Relaxed structures: P4/nmm HfSiS(001) on Fm-3m Cu(110)

3 cells of HfSiS(001) on 4 of Cu(110), with [100] along [001]; the film is strained by +1.6% and −4.3% in the plane and +1.4% along its normal. The learned potential PET-MAD placed the film on the substrate, for up to three pairs of terminations. DFT then relaxed up to 6 Å on each side of the interface, with the rest of the substrate held and the rest of the film rigid, and the same atoms of each slab alone.

The interface (40 Cu, 12 Hf, 12 S and 12 Si atoms), relaxed in r2SCAN+rVV10:
76
Lattice="0 3.5694 0 -10.0957 0 0 0 0 40.96" pbc="T T F"
Cu -8.83 1.783 6.752
Cu -6.306 1.783 6.752
Cu -3.782 1.783 6.752
Cu -1.258 1.783 6.752
Cu -10.092 3.568 7.887
Cu -7.568 3.568 7.887
Cu -5.044 3.568 7.887
Cu -2.52 3.568 7.887
Cu -8.829 1.785 9.185
Cu -6.305 1.785 9.185
Cu -3.781 1.785 9.185
Cu -1.257 1.785 9.185
Cu -10.094 0 10.42
Cu -7.57 0 10.42
Cu -5.046 0 10.42
Cu -2.523 0 10.42
Cu -8.834 1.785 11.658
Cu -6.31 1.785 11.658
Cu -3.786 1.785 11.658
Cu -1.262 1.785 11.658
Cu -7.577 3.568 12.913
Cu -5.049 3.568 12.908
Cu -2.522 3.568 12.916
Cu -0.002 3.568 12.932
Cu -6.314 1.783 14.138
Cu -3.789 1.783 14.14
Cu -8.839 1.783 14.163
Cu -1.264 1.783 14.165
Cu -7.587 3.566 15.408
Cu -5.054 3.567 15.392
Cu -2.522 3.566 15.415
Cu -0.008 3.566 15.46
Cu -6.332 1.781 16.644
Cu -3.777 1.781 16.648
Cu -8.869 1.78 16.688
Cu -1.25 1.78 16.691
Cu -7.582 3.565 17.837
Cu -5.057 3.566 17.807
Cu -2.537 3.565 17.854
Cu -0.01 3.564 17.99
S -8.353 3.539 19.93
S -1.615 3.54 19.909
S -4.987 3.538 19.994
Hf -10.035 1.753 20.92
Hf -6.675 1.752 20.933
Hf -3.295 1.752 20.928
Si -10.034 3.537 23.028
Si -6.67 3.537 23.034
Si -3.301 3.537 23.031
Si -8.354 1.752 23.057
Si -4.985 1.752 23.06
Si -1.618 1.753 23.055
Hf -8.351 3.537 25.201
Hf -4.986 3.537 25.201
Hf -1.621 3.537 25.201
S -10.034 1.753 26.114
S -6.669 1.753 26.114
S -3.303 1.753 26.114
S -8.351 3.537 28.083
S -4.985 3.537 28.083
S -1.62 3.537 28.083
Hf -10.033 1.753 28.997
Hf -6.668 1.753 28.997
Hf -3.303 1.753 28.997
Si -8.351 1.755 31.146
Si -4.985 1.755 31.146
Si -1.62 1.755 31.146
Si -10.033 3.538 31.117
Si -6.668 3.538 31.117
Si -3.302 3.538 31.117
Hf -8.346 3.538 33.255
Hf -4.981 3.538 33.255
Hf -1.615 3.538 33.255
S -10.028 1.754 34.25
S -6.663 1.754 34.25
S -3.298 1.754 34.25

The strained slab of P4/nmm HfSiS(001) alone (12 Hf, 12 S and 12 Si atoms), relaxed in r2SCAN+rVV10:
36
Lattice="0 3.5694 0 -10.0957 0 0 0 0 28" pbc="T T F"
S -8.351 3.53 6.805
S -4.986 3.53 6.805
S -1.621 3.53 6.805
Hf -10.034 1.746 7.809
Hf -6.669 1.746 7.809
Hf -3.304 1.746 7.809
Si -10.034 3.531 9.941
Si -6.669 3.53 9.941
Si -3.304 3.531 9.941
Si -8.351 1.746 9.965
Si -4.986 1.746 9.965
Si -1.621 1.746 9.965
Hf -8.351 3.53 12.107
Hf -4.986 3.53 12.107
Hf -1.621 3.53 12.107
S -10.034 1.746 13.021
S -6.669 1.746 13.021
S -3.303 1.746 13.021
S -8.351 3.53 14.989
S -4.985 3.53 14.989
S -1.62 3.53 14.989
Hf -10.033 1.746 15.903
Hf -6.668 1.746 15.903
Hf -3.303 1.746 15.903
Si -10.033 3.53 18.024
Si -6.668 3.53 18.024
Si -3.302 3.53 18.024
Si -8.351 1.748 18.053
Si -4.985 1.748 18.053
Si -1.62 1.748 18.053
Hf -8.346 3.531 20.162
Hf -4.981 3.531 20.162
Hf -1.615 3.531 20.162
S -10.028 1.747 21.157
S -6.663 1.747 21.157
S -3.298 1.747 21.157
